Relaxed surfaces of Nb2Cr2C3 (C2/m)

Miller indices refer to the conventional cell with roughly a = 10.3 Å, b = 3.0 Å, c = 5.2 Å, beta = 107.5°. A slab's termination, or an adsorbate's site, needn't be the most stable one. Unless it was free, the lattice is the bulk crystal's, which may come from another functional.

A (31-1) slab (30 C, 20 Cr and 20 Nb atoms), relaxed in r2SCAN:
70
Lattice="5.9867 0 0 -1.5676 11.658 0 0 0 24.2462" pbc="T T F"
Cr 1.063 1.611 7.567
C 2.59 2.887 7.646
C -0.379 3.002 7.587
C 2.177 5.811 7.57
Cr 3.273 7.44 7.567
C 4.799 8.716 7.646
C 1.83 8.831 7.587
C 4.386 11.64 7.57
Nb 4.225 1.396 7.786
Nb 3.972 4.468 7.781
Nb 0.448 7.225 7.786
Nb 0.195 10.297 7.781
Cr 1.146 4.22 7.96
Cr 3.356 10.049 7.96
Cr 5.493 3.042 9.674
Cr 1.716 8.871 9.674
Nb 0.2 0.122 9.898
C 4.381 1.421 9.873
Nb 2.571 2.743 9.934
C 1.005 4.302 9.905
C 4.002 4.375 9.868
Nb 2.41 5.951 9.898
C 0.604 7.25 9.873
Nb 4.78 8.572 9.934
C 3.215 10.131 9.905
C 0.225 10.204 9.868
Cr -0.466 5.621 10.159
Cr 1.744 11.45 10.159
Cr 3.874 4.471 11.828
Cr 0.097 10.3 11.828
Nb 4.599 1.512 12.102
C 2.806 2.839 12.123
Nb 1.014 4.165 12.144
C -0.6 5.707 12.138
C 2.435 5.799 12.108
Nb 0.822 7.341 12.102
C -0.971 8.668 12.123
Nb 3.223 9.994 12.144
C 1.61 11.536 12.138
C -1.342 11.628 12.108
Cr 1.739 1.206 12.419
Cr 3.949 7.035 12.419
Cr 0.092 0.057 14.087
Cr 2.301 5.886 14.087
C 4.607 1.376 14.341
Nb 3.042 2.934 14.313
Nb -0.574 5.555 14.348
C 0.83 7.205 14.341
Nb -0.735 8.763 14.313
Nb 1.635 11.384 14.348
C 1.611 1.302 14.378
C 1.232 4.256 14.373
C 3.82 7.131 14.378
C 3.441 10.085 14.373
Cr 0.12 2.635 14.572
Cr 2.329 8.464 14.572
Cr 4.467 1.457 16.286
Cr 0.69 7.286 16.286
Nb 1.641 1.21 16.465
Nb 1.388 4.282 16.46
Nb 3.851 7.039 16.465
Nb 3.598 10.111 16.46
C 3.023 2.79 16.601
C -0.754 8.619 16.601
C 0.005 2.675 16.66
Cr 4.55 4.066 16.679
C -0.341 5.695 16.676
C 2.215 8.504 16.66
Cr 0.772 9.895 16.679
C 1.868 11.524 16.676

A (201) slab (24 C, 16 Cr and 16 Nb atoms), relaxed in r2SCAN:
56
Lattice="3.0854 0 0 0 16.7106 0 0 0 25.9585" pbc="T T F"
Cr 1.543 8.325 7.394
Cr 0 16.68 7.394
C 0 7.155 7.66
C 1.543 15.51 7.66
C 0 4.172 8.37
Nb 1.543 5.723 8.416
C 1.543 12.528 8.37
Nb 0 14.079 8.416
Nb 1.543 2.683 8.734
Nb 0 11.038 8.734
C 0 1.043 9.091
C 1.543 9.398 9.091
Cr 0 8.178 9.467
Cr 1.543 16.533 9.467
Cr 0 4.298 10.456
Cr 1.543 12.653 10.456
C 1.543 3.069 10.789
C 0 11.424 10.789
Nb 0 1.525 11.218
Nb 1.543 9.88 11.218
C 0 8.285 11.431
C 1.543 16.64 11.431
Nb 1.543 6.685 11.649
Nb 0 15.04 11.649
C 0 5.158 12.205
C 1.543 13.514 12.205
Cr 1.543 3.966 12.561
Cr 0 12.321 12.561
Cr 1.543 0.061 13.398
Cr 0 8.416 13.398
C 1.543 7.224 13.754
C 0 15.579 13.754
Nb 0 5.698 14.31
Nb 1.543 14.053 14.31
C 1.543 4.097 14.528
C 0 12.452 14.528
Nb 0 2.502 14.74
Nb 1.543 10.858 14.74
C 1.543 0.958 15.169
C 0 9.313 15.169
Cr 1.543 8.085 15.503
Cr 0 16.44 15.503
Cr 1.543 4.204 16.491
Cr 0 12.559 16.491
C 0 2.984 16.868
C 1.543 11.339 16.868
Nb 1.543 1.344 17.225
Nb 0 9.7 17.225
Nb 0 6.659 17.542
Nb 1.543 15.014 17.542
C 1.543 8.21 17.588
C 0 16.565 17.588
C 1.543 5.228 18.299
C 0 13.583 18.299
Cr 0 4.058 18.564
Cr 1.543 12.413 18.564

A (001) slab (18 C, 12 Cr and 12 Nb atoms), relaxed in r2SCAN:
42
Lattice="3.0854 0 0 0 10.3584 0 0 0 27.8435" pbc="T T F"
Cr 0 2.739 7.38
Cr 1.543 7.918 7.38
C 1.543 3.923 7.672
C 0 9.103 7.672
Nb 1.543 0.204 8.36
Nb 0 5.384 8.36
C 0 1.658 9.052
C 1.543 6.837 9.052
Nb 1.543 3.022 9.811
Nb 0 8.202 9.811
C 0 4.579 10.302
C 1.543 9.758 10.302
Cr 0 0.58 10.724
Cr 1.543 5.759 10.724
Cr 0 4.264 12.254
Cr 1.543 9.443 12.254
C 0 0.26 12.673
C 1.543 5.439 12.673
Nb 1.543 1.796 13.166
Nb 0 6.975 13.166
C 0 3.218 13.922
C 1.543 8.397 13.922
Nb 1.543 4.64 14.677
Nb 0 9.819 14.677
C 1.543 0.996 15.171
C 0 6.176 15.171
Cr 0 2.172 15.589
Cr 1.543 7.351 15.589
Cr 1.543 0.677 17.119
Cr 0 5.856 17.119
C 0 1.856 17.542
C 1.543 7.036 17.542
Nb 1.543 3.413 18.032
Nb 0 8.592 18.032
C 0 4.778 18.792
C 1.543 9.957 18.792
Nb 0 1.052 19.484
Nb 1.543 6.231 19.484
C 1.543 2.512 20.171
C 0 7.691 20.171
Cr 0 3.697 20.464
Cr 1.543 8.876 20.464

A (101) slab (18 C, 12 Cr and 12 Nb atoms), relaxed in r2SCAN:
42
Lattice="3.0854 0 0 0 12.9209 0 0 0 24.88" pbc="T T F"
C 1.543 8.312 7.393
C 1.543 1.654 7.472
Cr 0 2.866 7.474
Cr 0 7.088 7.516
Nb 0 9.97 7.539
C 1.543 11.508 7.503
Nb 0 0.087 7.886
C 0 3.467 9.393
Nb 1.543 5.082 9.378
Cr 1.543 2.199 9.47
C 0 6.688 9.48
Cr 1.543 11.135 9.547
C 0 9.86 9.607
Nb 1.543 8.244 9.685
Nb 0 0.254 11.261
C 1.543 1.861 11.413
C 1.543 11.561 11.449
C 1.543 5.077 11.499
Cr 0 6.33 11.455
Cr 0 10.312 11.516
Nb 0 3.455 11.577
Nb 1.543 8.383 13.303
C 0 0.277 13.431
Cr 1.543 1.526 13.364
Cr 1.543 5.508 13.424
C 0 6.761 13.381
C 0 9.977 13.467
Nb 1.543 11.584 13.619
Nb 0 3.593 15.195
Cr 0 0.703 15.332
C 1.543 1.978 15.273
C 1.543 5.15 15.4
Cr 0 9.639 15.41
Nb 0 6.756 15.502
C 1.543 8.371 15.486
Nb 1.543 11.751 16.994
Nb 1.543 1.867 17.341
C 0 0.33 17.377
Cr 1.543 4.749 17.363
Cr 1.543 8.972 17.405
C 0 10.184 17.408
C 0 3.526 17.487
